Relaxed structures from a DFT study of the etch step (*N)2(*NH)Si(NH2) + H2O(g) → (*N)2Si(NH2)(OH)···*NH2 (H2O adding across the Si-N back bond (to *NH)) on β-Si3N4(0001) with 6.0 NH2 and 6.0 NH per nm²

They can include metastable forms and reference structures, such as a clean host or a free molecule. Learned potentials proposed many of the starting structures, and made any amorphous part.

A slab (H47N69OSi45), relaxed in r2SCAN+rVV10 with the first 60 atoms held:
162
Lattice="13.1581 0 0 -6.5791 11.3953 0 0 0 25" pbc="T T F"
H 10.907 0.976 6
H 6.859 1.361 6
H 1.971 1.461 6
H 4.328 4.775 6
H 0.28 5.159 6
H 8.55 5.26 6
H -2.251 8.573 6
H 6.859 8.958 6
H 1.971 9.058 6
H 4.546 1.866 6.36
H -0.657 2.727 6.36
H 9.269 3.005 6.359
H -2.033 5.664 6.36
H 5.922 6.525 6.36
H 2.689 6.803 6.359
H 4.546 9.463 6.36
H -0.657 10.323 6.36
H -3.89 10.602 6.359
N 8.772 0 7.197
Si 10.487 0.212 7.197
Si 7.731 1.379 7.197
Si 1.52 2.207 7.197
N -0.203 2.392 7.197
N 4.609 2.426 7.197
N 8.752 2.779 7.197
N 2.193 3.798 7.197
Si 3.908 4.011 7.197
Si 1.152 5.177 7.197
Si 8.099 6.006 7.197
N -1.97 6.225 7.197
N 6.376 6.191 7.197
N 2.173 6.577 7.197
N -4.386 7.597 7.197
Si -2.672 7.809 7.197
Si 7.731 8.975 7.197
Si 1.52 9.804 7.197
N -0.203 9.989 7.197
N 4.609 10.023 7.197
N -4.406 10.375 7.197
N 4.386 0 8.649
N 10.985 1.02 8.649
N 1.97 1.372 8.649
N 6.783 1.406 8.649
Si 5.059 1.591 8.649
Si -1.152 2.42 8.649
Si 9.251 3.586 8.649
N -2.193 3.799 8.649
N 4.406 4.818 8.649
N 0.203 5.205 8.649
N 8.549 5.171 8.649
Si -1.52 5.389 8.649
Si 5.427 6.218 8.649
Si 2.672 7.384 8.649
N 4.386 7.597 8.649
N -2.173 8.617 8.649
N 1.97 8.969 8.649
N 6.782 9.003 8.649
Si 5.059 9.188 8.649
Si -1.152 10.017 8.649
Si -3.908 11.183 8.649
N 8.773 -0.001 10.125
Si 10.493 0.2 10.102
Si 7.742 1.388 10.098
Si 1.506 2.209 10.1
N -0.22 2.388 10.097
N 4.615 2.415 10.095
N 8.759 2.792 10.094
N 2.191 3.798 10.125
Si 3.909 4.003 10.101
Si 1.157 5.189 10.107
Si 8.084 6.006 10.102
N -1.96 6.209 10.097
N 6.359 6.19 10.096
N 2.18 6.591 10.093
N -4.386 7.597 10.13
Si -2.665 7.794 10.101
Si 7.739 8.987 10.102
Si 1.507 9.805 10.101
N -0.219 9.988 10.094
N 4.619 10.011 10.095
N -4.397 10.39 10.096
N 6.797 1.406 11.55
Si 5.08 1.586 11.546
N 10.98 1.003 11.558
N 1.958 1.379 11.554
Si -1.167 2.403 11.557
Si 9.246 3.603 11.555
N 4.401 4.806 11.554
N 0.221 5.214 11.564
N 8.53 5.176 11.556
Si -1.496 5.382 11.561
Si 5.412 6.206 11.558
Si 2.667 7.4 11.553
N -2.171 8.599 11.555
N 1.955 8.976 11.553
N 6.796 9.02 11.557
Si 5.075 9.187 11.558
Si -1.163 10.003 11.554
Si -3.91 11.2 11.556
N 4.389 0.001 11.653
N -2.193 3.796 11.654
N 4.387 7.6 11.65
N -0.159 2.388 12.937
N 4.592 2.478 12.92
N 8.743 2.729 12.936
N -2.02 6.249 12.939
N 6.418 6.211 12.941
N 2.164 6.53 12.927
N -0.158 10.01 12.937
N 4.568 10.056 12.941
N -4.393 10.319 12.943
Si 10.477 0.231 13.03
Si 7.727 1.359 13.009
Si 1.536 2.221 13.012
Si 3.895 4.036 13.025
Si 8.114 6.007 13.019
Si -2.683 7.819 13.015
Si 7.722 8.959 13.02
Si 1.538 9.799 13.019
Si 1.141 5.167 13.05
N 2.196 3.797 13.17
N 8.77 7.597 13.182
N 2.188 11.39 13.178
H 9.504 2.674 13.613
H -2.445 5.618 13.618
H 2.883 6.545 13.646
H 6.075 6.882 13.627
H 4.166 9.421 13.63
H -3.614 10.225 13.596
H -0.519 10.656 13.634
H 4.521 1.871 13.724
H -0.559 2.95 13.682
H 1.77 0.381 14.417
N 10.857 1.129 14.446
N 6.735 1.326 14.442
N 4.329 4.89 14.449
N 8.683 5.18 14.426
N -2.244 8.727 14.425
N 6.724 8.896 14.43
N 2.088 8.97 14.431
N 1.894 1.386 14.503
N 0.257 5.204 14.505
H 8.388 4.224 14.562
H 5.284 5.14 14.646
H -0.551 5.8 14.585
H 1.738 8.037 14.602
H -1.256 8.886 14.564
H 6.068 9.652 14.567
H 11.792 1.369 14.741
H 6.281 2.198 14.682
H 2.804 1.565 14.906
H 10.28 0.919 15.247
H 7.238 0.975 15.246
H 0.241 4.426 15.153
H 3.759 4.765 15.27
H 8.631 5.713 15.282
H -2.673 8.38 15.273
H 7.226 8.688 15.281
H 2.085 9.525 15.275
H 0.73 2.079 15.633
O -0.002 2.553 16.116
H 0.16 2.403 17.05

A slab (H47N69OSi45), relaxed in r2SCAN+rVV10 with the first 60 atoms held:
162
Lattice="13.1581 0 0 -6.5791 11.3953 0 0 0 25" pbc="T T F"
H 10.907 0.976 6
H 6.859 1.361 6
H 1.971 1.461 6
H 4.328 4.775 6
H 0.28 5.159 6
H 8.55 5.26 6
H -2.251 8.573 6
H 6.859 8.958 6
H 1.971 9.058 6
H 4.546 1.866 6.36
H -0.657 2.727 6.36
H 9.269 3.005 6.359
H -2.033 5.664 6.36
H 5.922 6.525 6.36
H 2.689 6.803 6.359
H 4.546 9.463 6.36
H -0.657 10.323 6.36
H -3.89 10.602 6.359
N 8.772 0 7.197
Si 10.487 0.212 7.197
Si 7.731 1.379 7.197
Si 1.52 2.207 7.197
N -0.203 2.392 7.197
N 4.609 2.426 7.197
N 8.752 2.779 7.197
N 2.193 3.798 7.197
Si 3.908 4.011 7.197
Si 1.152 5.177 7.197
Si 8.099 6.006 7.197
N -1.97 6.225 7.197
N 6.376 6.191 7.197
N 2.173 6.577 7.197
N -4.386 7.597 7.197
Si -2.672 7.809 7.197
Si 7.731 8.975 7.197
Si 1.52 9.804 7.197
N -0.203 9.989 7.197
N 4.609 10.023 7.197
N -4.406 10.375 7.197
N 4.386 0 8.649
N 10.985 1.02 8.649
N 1.97 1.372 8.649
N 6.783 1.406 8.649
Si 5.059 1.591 8.649
Si -1.152 2.42 8.649
Si 9.251 3.586 8.649
N -2.193 3.799 8.649
N 4.406 4.818 8.649
N 0.203 5.205 8.649
N 8.549 5.171 8.649
Si -1.52 5.389 8.649
Si 5.427 6.218 8.649
Si 2.672 7.384 8.649
N 4.386 7.597 8.649
N -2.173 8.617 8.649
N 1.97 8.969 8.649
N 6.782 9.003 8.649
Si 5.059 9.188 8.649
Si -1.152 10.017 8.649
Si -3.908 11.183 8.649
Si 10.492 0.2 10.103
Si 7.741 1.387 10.098
Si 1.507 2.208 10.103
N -0.218 2.391 10.094
N 4.615 2.414 10.094
N 8.758 2.792 10.093
N 2.192 3.799 10.131
Si 3.912 4.002 10.101
Si 1.158 5.189 10.104
Si 8.085 6.007 10.101
N -1.961 6.21 10.096
N 6.36 6.191 10.095
N 2.181 6.59 10.095
N -4.385 7.598 10.129
Si -2.664 7.796 10.102
Si 7.739 8.988 10.102
Si 1.506 9.804 10.101
N -0.219 9.987 10.095
N 4.619 10.01 10.095
N -4.397 10.391 10.097
N 2.193 11.393 10.124
N 6.796 1.41 11.549
Si 5.08 1.584 11.545
N 10.981 1.004 11.556
N 1.959 1.382 11.559
Si -1.168 2.403 11.552
Si 9.243 3.602 11.555
N 10.963 3.796 11.649
N 4.41 4.803 11.555
N 0.215 5.215 11.563
N 8.531 5.177 11.555
Si -1.506 5.381 11.558
Si 5.417 6.209 11.557
Si 2.671 7.401 11.555
N 4.389 7.601 11.65
N -2.167 8.597 11.557
N 1.953 8.972 11.554
N 6.798 9.019 11.558
Si 5.077 9.19 11.56
Si -1.161 10.002 11.557
Si -3.912 11.202 11.559
N 4.388 -0.001 11.654
N -0.156 2.399 12.923
N 4.583 2.465 12.925
N 8.741 2.73 12.936
N -2.017 6.244 12.944
N 6.421 6.216 12.941
N 2.183 6.519 12.934
N -0.155 10.011 12.938
N 4.573 10.061 12.94
N -4.396 10.321 12.944
Si 10.481 0.236 13.033
Si 7.725 1.36 13.01
Si 1.534 2.215 13.026
Si 3.901 4.031 13.021
Si 1.149 5.16 13.021
Si 8.116 6.007 13.02
Si -2.681 7.819 13.019
Si 7.724 8.96 13.022
Si 1.542 9.805 13.018
N 2.2 3.799 13.181
N -4.386 7.597 13.18
N 2.19 11.394 13.172
H 9.505 2.671 13.611
H -2.453 5.613 13.617
H 2.938 6.486 13.618
H 6.082 6.895 13.622
H 4.176 9.429 13.635
H -3.622 10.238 13.604
H -0.504 10.675 13.627
H 4.366 1.826 13.678
H -0.555 2.952 13.674
N 10.852 1.137 14.445
N 6.728 1.307 14.433
N 4.341 4.91 14.437
N 8.686 5.179 14.424
N -2.242 8.726 14.425
N 6.726 8.89 14.43
N 2.105 8.975 14.424
H 1.798 0.4 14.5
N 1.897 1.408 14.514
N 0.175 5.148 14.465
H -0.517 5.888 14.495
H 6.194 2.14 14.635
H 8.393 4.224 14.564
H 5.313 5.134 14.589
H 1.79 8.028 14.574
H -1.259 8.917 14.562
H 6.08 9.652 14.582
H 11.775 1.397 14.764
H 2.723 1.675 15.029
H 10.261 0.944 15.241
H 7.238 1.013 15.257
H 3.872 4.64 15.29
H 0.762 5.2 15.292
H 8.649 5.711 15.282
H -2.674 8.402 15.279
H 7.225 8.663 15.279
H 2.094 9.514 15.278
H 0.561 2.172 15.701
H -0.286 3.442 15.701
O -0.181 2.603 16.172

A slab (H47N69OSi45), relaxed in r2SCAN+rVV10 with the first 60 atoms held:
162
Lattice="13.1581 0 0 -6.5791 11.3953 0 0 0 25" pbc="T T F"
H 10.907 0.976 6
H 6.859 1.361 6
H 1.971 1.461 6
H 4.328 4.775 6
H 0.28 5.159 6
H 8.55 5.26 6
H -2.251 8.573 6
H 6.859 8.958 6
H 1.971 9.058 6
H 4.546 1.866 6.36
H -0.657 2.727 6.36
H 9.269 3.005 6.359
H -2.033 5.664 6.36
H 5.922 6.525 6.36
H 2.689 6.803 6.359
H 4.546 9.463 6.36
H -0.657 10.323 6.36
H -3.89 10.602 6.359
N 8.772 0 7.197
Si 10.487 0.212 7.197
Si 7.731 1.379 7.197
Si 1.52 2.207 7.197
N -0.203 2.392 7.197
N 4.609 2.426 7.197
N 8.752 2.779 7.197
N 2.193 3.798 7.197
Si 3.908 4.011 7.197
Si 1.152 5.177 7.197
Si 8.099 6.006 7.197
N -1.97 6.225 7.197
N 6.376 6.191 7.197
N 2.173 6.577 7.197
N -4.386 7.597 7.197
Si -2.672 7.809 7.197
Si 7.731 8.975 7.197
Si 1.52 9.804 7.197
N -0.203 9.989 7.197
N 4.609 10.023 7.197
N -4.406 10.375 7.197
N 4.386 0 8.649
N 10.985 1.02 8.649
N 1.97 1.372 8.649
N 6.783 1.406 8.649
Si 5.059 1.591 8.649
Si -1.152 2.42 8.649
Si 9.251 3.586 8.649
N -2.193 3.799 8.649
N 4.406 4.818 8.649
N 0.203 5.205 8.649
N 8.549 5.171 8.649
Si -1.52 5.389 8.649
Si 5.427 6.218 8.649
Si 2.672 7.384 8.649
N 4.386 7.597 8.649
N -2.173 8.617 8.649
N 1.97 8.969 8.649
N 6.782 9.003 8.649
Si 5.059 9.188 8.649
Si -1.152 10.017 8.649
Si -3.908 11.183 8.649
Si 10.493 0.2 10.103
Si 7.741 1.387 10.098
Si 1.507 2.208 10.102
N -0.218 2.39 10.094
N 4.616 2.415 10.094
N 8.758 2.792 10.093
N 2.192 3.799 10.13
Si 3.912 4.002 10.101
Si 1.158 5.189 10.103
Si 8.085 6.007 10.102
N -1.961 6.211 10.096
N 6.36 6.191 10.095
N 2.18 6.59 10.095
N -4.386 7.598 10.13
Si -2.665 7.796 10.102
Si 7.739 8.988 10.103
Si 1.506 9.804 10.101
N -0.219 9.987 10.095
N 4.619 10.01 10.095
N -4.398 10.391 10.096
N 2.194 11.393 10.126
N 6.797 1.41 11.549
Si 5.08 1.584 11.546
N 10.982 1.003 11.556
N 1.958 1.381 11.559
Si -1.167 2.403 11.552
Si 9.244 3.602 11.555
N 10.963 3.796 11.649
N 4.408 4.804 11.556
N 0.215 5.214 11.561
N 8.532 5.176 11.555
Si -1.505 5.382 11.558
Si 5.417 6.209 11.557
Si 2.669 7.401 11.556
N -2.168 8.597 11.557
N 1.953 8.972 11.555
N 6.797 9.018 11.558
Si 5.077 9.189 11.56
Si -1.161 10.002 11.556
Si -3.911 11.201 11.558
N 4.388 -0.001 11.653
N 4.388 7.6 11.651
N -0.156 2.401 12.925
N 4.585 2.467 12.924
N 8.742 2.73 12.936
N -2.013 6.247 12.943
N 6.421 6.215 12.941
N 2.177 6.521 12.936
N -0.155 10.011 12.938
N 4.572 10.06 12.94
N -4.396 10.32 12.943
Si 10.48 0.235 13.032
Si 7.725 1.36 13.011
Si 1.534 2.216 13.024
Si 3.901 4.031 13.021
Si 1.147 5.159 13.02
Si 8.117 6.006 13.02
Si -2.681 7.82 13.019
Si 7.724 8.96 13.022
Si 1.542 9.805 13.019
N 2.201 3.798 13.179
N -4.385 7.596 13.181
N 2.19 11.394 13.173
H 9.505 2.672 13.612
H -2.441 5.616 13.621
H 2.93 6.489 13.622
H 6.082 6.893 13.623
H 4.178 9.428 13.635
H -3.623 10.239 13.605
H -0.507 10.671 13.628
H 4.392 1.831 13.687
H -0.542 2.987 13.659
N 10.858 1.136 14.444
N 6.73 1.311 14.435
N 4.339 4.908 14.439
N 8.686 5.179 14.425
N -2.243 8.727 14.426
N 6.726 8.891 14.43
N 2.103 8.977 14.426
H 1.786 0.401 14.496
N 1.894 1.408 14.515
N 0.169 5.123 14.459
H -0.499 5.88 14.533
H 6.21 2.152 14.643
H 8.394 4.223 14.565
H 5.31 5.135 14.593
H 1.787 8.031 14.579
H -1.26 8.914 14.567
H 6.08 9.654 14.581
H 11.791 1.377 14.747
H 2.732 1.66 15.016
H 10.288 0.922 15.249
H 7.239 1.009 15.256
H 3.867 4.642 15.291
H 0.747 5.088 15.292
H 8.644 5.712 15.282
H -2.681 8.406 15.279
H 7.224 8.666 15.28
H 2.094 9.518 15.278
H 0.577 2.144 15.716
H -0.342 3.362 15.757
O -0.154 2.542 16.233

A slab (H47N69OSi45), relaxed in r2SCAN+rVV10 with the first 60 atoms held:
162
Lattice="13.1581 0 0 -6.5791 11.3953 0 0 0 25" pbc="T T F"
H 10.907 0.976 6
H 6.859 1.361 6
H 1.971 1.461 6
H 4.328 4.775 6
H 0.28 5.159 6
H 8.55 5.26 6
H -2.251 8.573 6
H 6.859 8.958 6
H 1.971 9.058 6
H 4.546 1.866 6.36
H -0.657 2.727 6.36
H 9.269 3.005 6.359
H -2.033 5.664 6.36
H 5.922 6.525 6.36
H 2.689 6.803 6.359
H 4.546 9.463 6.36
H -0.657 10.323 6.36
H -3.89 10.602 6.359
N 8.772 0 7.197
Si 10.487 0.212 7.197
Si 7.731 1.379 7.197
Si 1.52 2.207 7.197
N -0.203 2.392 7.197
N 4.609 2.426 7.197
N 8.752 2.779 7.197
N 2.193 3.798 7.197
Si 3.908 4.011 7.197
Si 1.152 5.177 7.197
Si 8.099 6.006 7.197
N -1.97 6.225 7.197
N 6.376 6.191 7.197
N 2.173 6.577 7.197
N -4.386 7.597 7.197
Si -2.672 7.809 7.197
Si 7.731 8.975 7.197
Si 1.52 9.804 7.197
N -0.203 9.989 7.197
N 4.609 10.023 7.197
N -4.406 10.375 7.197
N 4.386 0 8.649
N 10.985 1.02 8.649
N 1.97 1.372 8.649
N 6.783 1.406 8.649
Si 5.059 1.591 8.649
Si -1.152 2.42 8.649
Si 9.251 3.586 8.649
N -2.193 3.799 8.649
N 4.406 4.818 8.649
N 0.203 5.205 8.649
N 8.549 5.171 8.649
Si -1.52 5.389 8.649
Si 5.427 6.218 8.649
Si 2.672 7.384 8.649
N 4.386 7.597 8.649
N -2.173 8.617 8.649
N 1.97 8.969 8.649
N 6.782 9.003 8.649
Si 5.059 9.188 8.649
Si -1.152 10.017 8.649
Si -3.908 11.183 8.649
Si 10.495 0.2 10.103
Si 7.74 1.386 10.098
Si 1.504 2.205 10.106
N -0.221 2.391 10.095
N 4.616 2.413 10.094
N 8.758 2.79 10.092
N 2.192 3.796 10.133
Si 3.912 4 10.102
Si 1.16 5.188 10.102
Si 8.084 6.009 10.099
N -1.961 6.211 10.095
N 6.359 6.19 10.095
N 2.183 6.59 10.096
N -4.385 7.597 10.124
Si -2.665 7.797 10.1
Si 7.739 8.987 10.103
Si 1.508 9.804 10.103
N -0.218 9.989 10.094
N 4.621 10.011 10.097
N -4.397 10.389 10.095
N 2.195 11.394 10.128
Si 5.078 1.585 11.549
Si 9.242 3.605 11.547
N 10.983 1.007 11.559
N 1.942 1.37 11.565
N 6.796 1.41 11.551
Si -1.167 2.409 11.555
N 4.407 4.803 11.557
N 0.217 5.214 11.556
N 8.532 5.177 11.551
Si -1.502 5.386 11.556
Si 5.414 6.209 11.558
Si 2.669 7.403 11.558
N -2.167 8.598 11.553
N 1.954 8.975 11.556
N 6.8 9.013 11.557
Si 5.08 9.189 11.562
Si -1.16 10.002 11.556
Si -3.912 11.195 11.558
N 4.387 -0.001 11.654
N 10.961 3.8 11.653
N 4.388 7.601 11.653
N -0.165 2.434 12.942
N 4.576 2.463 12.928
N 8.728 2.733 12.926
N 6.42 6.213 12.941
N -2.007 6.252 12.941
N 2.167 6.526 12.938
N -0.154 10.006 12.936
N 4.59 10.072 12.937
N -4.39 10.311 12.944
Si 10.472 0.227 13.028
Si 7.719 1.355 13.014
Si 1.53 2.207 13.034
Si 3.895 4.03 13.022
Si 1.145 5.162 13.021
Si 8.115 6.006 13.013
Si -2.68 7.82 13.014
Si 7.721 8.954 13.026
Si 1.543 9.797 13.027
N 2.192 3.795 13.186
N -4.382 7.59 13.167
N 2.188 11.393 13.181
H 4.264 1.819 13.647
H 9.445 2.779 13.64
H -0.458 3.177 13.581
H -2.419 5.619 13.625
H 2.91 6.509 13.635
H 6.081 6.892 13.622
H -3.599 10.193 13.58
H -0.507 10.662 13.63
H 4.3 9.448 13.686
H 2.081 0.373 14.441
N 6.731 1.304 14.435
H 11.73 1.663 14.447
N 4.333 4.915 14.433
N 0.141 5.073 14.423
N 8.671 5.174 14.429
N -2.255 8.734 14.42
N 6.744 8.861 14.444
N 2.096 8.978 14.436
N 10.934 1.042 14.479
N 1.961 1.376 14.483
H 6.138 2.098 14.625
H 8.281 4.258 14.6
H 5.301 5.149 14.59
H -0.515 5.821 14.591
H 1.767 8.044 14.623
H -1.277 8.917 14.585
H 6.272 9.707 14.737
H 10.216 1.362 15.111
H 2.577 1.82 15.145
H 7.279 8.529 15.238
H 7.203 0.987 15.27
H 3.851 4.674 15.286
H 0.61 4.786 15.271
H 8.636 5.738 15.268
H -2.73 8.455 15.267
H 2.159 9.535 15.275
H 12.198 0.217 15.803
H 0.501 0.603 15.767
O 13.031 0.068 16.279

A slab (H47N69OSi45), relaxed in r2SCAN+rVV10 with the first 60 atoms held:
162
Lattice="13.1581 0 0 -6.5791 11.3953 0 0 0 25" pbc="T T F"
H 10.907 0.976 6
H 6.859 1.361 6
H 1.971 1.461 6
H 4.328 4.775 6
H 0.28 5.159 6
H 8.55 5.26 6
H -2.251 8.573 6
H 6.859 8.958 6
H 1.971 9.058 6
H 4.546 1.866 6.36
H -0.657 2.727 6.36
H 9.269 3.005 6.359
H -2.033 5.664 6.36
H 5.922 6.525 6.36
H 2.689 6.803 6.359
H 4.546 9.463 6.36
H -0.657 10.323 6.36
H -3.89 10.602 6.359
N 8.772 0 7.197
Si 10.487 0.212 7.197
Si 7.731 1.379 7.197
Si 1.52 2.207 7.197
N -0.203 2.392 7.197
N 4.609 2.426 7.197
N 8.752 2.779 7.197
N 2.193 3.798 7.197
Si 3.908 4.011 7.197
Si 1.152 5.177 7.197
Si 8.099 6.006 7.197
N -1.97 6.225 7.197
N 6.376 6.191 7.197
N 2.173 6.577 7.197
N -4.386 7.597 7.197
Si -2.672 7.809 7.197
Si 7.731 8.975 7.197
Si 1.52 9.804 7.197
N -0.203 9.989 7.197
N 4.609 10.023 7.197
N -4.406 10.375 7.197
N 4.386 0 8.649
N 10.985 1.02 8.649
N 1.97 1.372 8.649
N 6.783 1.406 8.649
Si 5.059 1.591 8.649
Si -1.152 2.42 8.649
Si 9.251 3.586 8.649
N -2.193 3.799 8.649
N 4.406 4.818 8.649
N 0.203 5.205 8.649
N 8.549 5.171 8.649
Si -1.52 5.389 8.649
Si 5.427 6.218 8.649
Si 2.672 7.384 8.649
N 4.386 7.597 8.649
N -2.173 8.617 8.649
N 1.97 8.969 8.649
N 6.782 9.003 8.649
Si 5.059 9.188 8.649
Si -1.152 10.017 8.649
Si -3.908 11.183 8.649
Si 10.505 0.196 10.109
Si 7.738 1.38 10.098
Si 1.517 2.189 10.149
N -0.221 2.406 10.109
N 4.616 2.412 10.089
N 8.755 2.784 10.086
N 2.19 3.786 10.12
Si 3.907 3.994 10.097
Si 1.16 5.176 10.096
Si 8.073 6.009 10.101
N -1.969 6.22 10.079
N 6.35 6.183 10.101
N 2.178 6.584 10.09
N 8.769 7.595 10.133
Si -2.668 7.803 10.099
Si 7.743 8.989 10.101
Si 1.509 9.8 10.104
N -0.213 9.99 10.092
N 4.63 10.009 10.102
N -4.39 10.382 10.086
N 2.205 11.393 10.141
Si 5.077 1.587 11.548
Si -1.228 2.46 11.505
Si 9.21 3.61 11.538
N 0.203 5.202 11.543
Si -1.512 5.409 11.533
Si 2.671 7.39 11.55
N 4.396 0.002 11.623
N 11.016 1.003 11.584
N 1.895 1.338 11.619
N 6.8 1.419 11.551
N 10.919 3.833 11.591
N 4.381 4.784 11.559
N 8.494 5.168 11.555
Si 5.399 6.177 11.566
N 4.39 7.586 11.646
N -2.144 8.578 11.553
N 1.954 8.964 11.556
N 6.81 9.018 11.566
Si 5.088 9.164 11.557
Si -1.164 10 11.551
Si -3.901 11.187 11.553
N 4.565 2.439 12.929
N 8.758 2.71 12.919
N -2.023 6.24 12.925
N 2.188 6.498 12.921
N -0.16 10.01 12.935
N 4.575 10.041 12.931
N -4.276 10.193 12.871
Si 10.461 0.196 13.035
Si 7.716 1.355 13.015
N -0.327 2.661 13.035
Si 3.797 3.968 12.993
Si 1.172 5.13 12.993
Si 8.094 5.977 13.031
N 6.401 6.197 12.954
Si -2.683 7.817 13.019
Si 7.764 8.923 13.022
Si 1.532 9.791 13.021
H -6.389 11.392 12.982
N 2.101 3.701 13.124
Si 1.394 1.96 13.243
N 8.778 7.543 13.196
N 2.182 11.388 13.177
H -0.437 3.625 13.384
H 4.128 1.796 13.588
H -2.426 5.602 13.608
H 2.945 6.444 13.602
H 6.055 6.868 13.638
H -0.508 10.674 13.625
O 0.474 0.525 13.733
H -0.915 2.141 13.704
H 9.449 2.802 13.655
H 4.234 9.41 13.653
H -3.653 10.317 13.661
N 6.725 1.307 14.424
N 4.241 4.887 14.4
N 0.14 5.128 14.388
N 8.644 5.124 14.438
N -2.21 8.669 14.448
N 6.765 8.887 14.435
N 2.095 8.958 14.422
N 10.97 1.012 14.482
H 6.024 2.023 14.542
H 5.223 5.074 14.545
H -0.478 5.911 14.541
H 8.224 4.224 14.62
H 1.802 8 14.551
H -1.224 8.855 14.565
H 6.244 9.734 14.617
N 2.3 1.693 14.709
H 11.879 0.711 14.824
H 10.287 1.058 15.223
H 2.742 2.44 15.218
H 0.559 4.786 15.241
H 2.083 0.889 15.275
H 7.177 1.054 15.29
H 3.779 4.639 15.262
H 8.629 5.696 15.272
H -2.623 8.316 15.299
H 7.293 8.632 15.26
H 2.054 9.483 15.284

A slab (H47N69OSi45), relaxed in r2SCAN+rVV10 with the first 60 atoms held:
162
Lattice="13.1581 0 0 -6.5791 11.3953 0 0 0 25" pbc="T T F"
H 10.907 0.976 6
H 6.859 1.361 6
H 1.971 1.461 6
H 4.328 4.775 6
H 0.28 5.159 6
H 8.55 5.26 6
H -2.251 8.573 6
H 6.859 8.958 6
H 1.971 9.058 6
H 4.546 1.866 6.36
H -0.657 2.727 6.36
H 9.268 3.005 6.359
H -2.033 5.664 6.36
H 5.922 6.525 6.36
H 2.69 6.803 6.359
H 4.546 9.463 6.36
H -0.657 10.323 6.36
H -3.89 10.602 6.359
N 8.772 0 7.197
Si 10.487 0.212 7.197
Si 7.731 1.378 7.197
Si 1.52 2.207 7.197
N -0.203 2.392 7.197
N 4.609 2.426 7.197
N 8.752 2.779 7.197
N 2.193 3.798 7.197
Si 3.908 4.011 7.197
Si 1.152 5.177 7.197
Si 8.099 6.006 7.197
N -1.97 6.225 7.197
N 6.376 6.19 7.197
N 2.173 6.577 7.197
N -4.386 7.597 7.197
Si -2.672 7.809 7.197
Si 7.731 8.975 7.197
Si 1.52 9.804 7.197
N -0.203 9.989 7.197
N 4.609 10.023 7.197
N -4.406 10.375 7.197
N 4.386 0 8.649
N 10.985 1.02 8.649
N 1.97 1.372 8.649
N 6.782 1.406 8.649
Si 5.059 1.591 8.649
Si -1.152 2.42 8.649
Si 9.251 3.586 8.649
N -2.193 3.798 8.649
N 4.406 4.818 8.649
N 0.203 5.205 8.649
N 8.549 5.171 8.649
Si -1.52 5.39 8.649
Si 5.427 6.218 8.649
Si 2.672 7.384 8.649
N 4.386 7.597 8.649
N -2.173 8.617 8.649
N 1.97 8.969 8.649
N 6.782 9.003 8.649
Si 5.059 9.188 8.649
Si -1.152 10.017 8.649
Si -3.908 11.183 8.649
Si 10.505 0.197 10.111
Si 7.737 1.38 10.098
N -0.219 2.403 10.11
N 4.618 2.412 10.09
N 8.753 2.785 10.087
N 2.19 3.787 10.118
Si 3.907 3.994 10.096
Si 1.161 5.175 10.096
Si 8.075 6.009 10.1
N -1.968 6.222 10.082
N 6.352 6.181 10.099
N 2.176 6.585 10.089
N 8.769 7.596 10.131
Si -2.67 7.803 10.098
Si 7.74 8.991 10.099
Si 1.508 9.801 10.103
N -0.216 9.989 10.093
N 4.628 10.009 10.1
N -4.393 10.386 10.093
N 2.204 11.393 10.138
Si 1.519 2.189 10.153
Si -1.219 2.447 11.511
Si 9.216 3.607 11.538
N 0.204 5.205 11.543
Si -1.51 5.402 11.532
Si 2.671 7.392 11.547
N 4.388 0 11.638
N 11.011 1.001 11.585
N 1.913 1.357 11.627
N 6.799 1.413 11.552
Si 5.076 1.589 11.55
N 10.925 3.826 11.592
N 4.38 4.789 11.554
N 8.504 5.17 11.553
Si 5.4 6.178 11.562
N 4.388 7.584 11.639
N -2.158 8.587 11.557
N 1.95 8.965 11.555
N 6.804 9.006 11.558
Si 5.083 9.165 11.556
Si -1.165 10.004 11.553
Si -3.913 11.201 11.559
N 4.578 2.452 12.927
N 8.756 2.716 12.923
N -2.016 6.235 12.928
N 6.405 6.193 12.948
N 2.185 6.508 12.922
N -0.16 10.014 12.936
N 4.543 10.011 12.932
N -4.325 10.234 12.918
Si 10.48 0.186 13.036
Si 7.723 1.354 13.015
N -0.324 2.662 13.043
Si 3.803 3.977 12.989
Si 1.171 5.141 12.994
Si 8.097 5.978 13.026
Si -2.676 7.804 13.015
Si 7.744 8.906 13.007
Si 1.534 9.796 13.018
N 2.105 3.719 13.119
N 8.782 7.551 13.189
N 2.192 11.39 13.18
Si 1.406 1.99 13.261
H -0.446 3.622 13.392
H 4.143 1.808 13.588
H 9.46 2.787 13.649
H -2.418 5.597 13.612
H 2.945 6.453 13.601
H 6.056 6.853 13.641
H 4.115 9.375 13.604
H -3.571 10.191 13.602
H -0.499 10.693 13.617
O 0.461 0.596 13.742
H -0.912 2.134 13.709
H -5.537 11.216 13.676
N 6.728 1.299 14.423
N 4.243 4.895 14.399
N 0.148 5.134 14.396
N 8.653 5.137 14.437
N -2.225 8.69 14.43
N 6.736 8.878 14.409
N 2.092 8.959 14.421
N 10.993 1.001 14.48
H 6.031 2.019 14.545
H 6.078 9.639 14.506
H 8.248 4.23 14.617
H 5.224 5.064 14.566
H -0.465 5.918 14.562
H 1.792 8.004 14.552
H -1.245 8.903 14.551
N 2.39 1.726 14.698
H 11.911 0.703 14.804
H 10.319 1.035 15.231
H 2.888 2.469 15.161
H 0.573 4.783 15.241
H 2.134 0.987 15.331
H 7.183 1.046 15.287
H 3.753 4.671 15.253
H 8.627 5.709 15.271
H -2.645 8.361 15.288
H 7.237 8.719 15.272
H 2.058 9.488 15.281
